Relaxed structures: R-3m Sb2Te3(0001) on P21/m V2O5(001)

3 cells of Sb2Te3(0001) on 2 of V2O5(001), with [1-100] along [010]; the film is strained by −2.7% and −4.3% in the plane and +3.7% along its normal. The learned potential PET-MAD placed the film on the substrate, for up to three pairs of terminations. DFT then relaxed up to 6 Å on each side of the interface, with the rest of the substrate held and the rest of the film rigid, and the same atoms of each slab alone.

The strained slab of R-3m Sb2Te3(0001) alone (18 Sb and 27 Te atoms), relaxed in r2SCAN+rVV10:
45
Lattice="-7.0981 0 0 -3.549 -6.2482 0 0 0 43.2" pbc="T T F"
Te -7.99 -4.537 7.044
Te -4.44 -2.45 7.048
Te -0.887 -0.37 7.047
Sb -3.267 -4.535 8.804
Sb -6.814 -2.456 8.802
Sb -3.261 -0.368 8.801
Te -5.66 -4.533 10.849
Te -2.109 -2.451 10.846
Te -5.657 -0.37 10.846
Sb -8.043 -4.534 12.888
Sb -4.494 -2.451 12.888
Sb -0.945 -0.368 12.888
Te -3.323 -4.537 14.652
Te -6.872 -2.454 14.652
Te -3.323 -0.371 14.652
Te -5.652 -4.535 17.792
Te -2.103 -2.452 17.792
Te -5.652 -0.369 17.792
Sb -8.026 -4.535 19.552
Sb -4.477 -2.453 19.552
Sb -0.928 -0.37 19.552
Te -3.303 -4.535 21.601
Te -6.852 -2.453 21.601
Te -3.303 -0.37 21.601
Sb -5.677 -4.534 23.649
Sb -2.128 -2.451 23.649
Sb -5.677 -0.368 23.649
Te -8.055 -4.537 25.413
Te -4.506 -2.454 25.413
Te -0.957 -0.371 25.413
Te -3.286 -4.535 28.553
Te -6.835 -2.452 28.553
Te -3.286 -0.369 28.553
Sb -5.66 -4.535 30.313
Sb -2.111 -2.453 30.313
Sb -5.66 -0.37 30.313
Te -8.045 -4.535 32.353
Te -4.496 -2.453 32.353
Te -0.947 -0.37 32.353
Sb -3.329 -4.532 34.398
Sb -6.878 -2.449 34.398
Sb -3.329 -0.366 34.398
Te -5.71 -4.536 36.156
Te -2.161 -2.454 36.156
Te -5.71 -0.371 36.156
